Relaxed crystal structures

Fe3Co2RhSi2 (P-4m2), relaxed in r2SCAN:
{"group": "P-4m2", "cell": {"a": 4.016, "c": 5.7}, "sites": [["Fe", "1a", 0, 0, 0], ["Co", "1b", 0.5, 0.5, 0], ["Rh", "1c", 0.5, 0.5, 0.5], ["Co", "1d", 0, 0, 0.5], ["Si", "2g", 0, 0.5, 0.2445], ["Fe", "2g", 0, 0.5, 0.7661]]}

Fe3CoRh2Si2 (P-4m2), relaxed in r2SCAN:
{"group": "P-4m2", "cell": {"a": 4.093, "c": 5.784}, "sites": [["Fe", "1a", 0, 0, 0], ["Rh", "1b", 0.5, 0.5, 0], ["Co", "1c", 0.5, 0.5, 0.5], ["Rh", "1d", 0, 0, 0.5], ["Si", "2g", 0, 0.5, 0.2494], ["Fe", "2g", 0, 0.5, 0.7525]]}
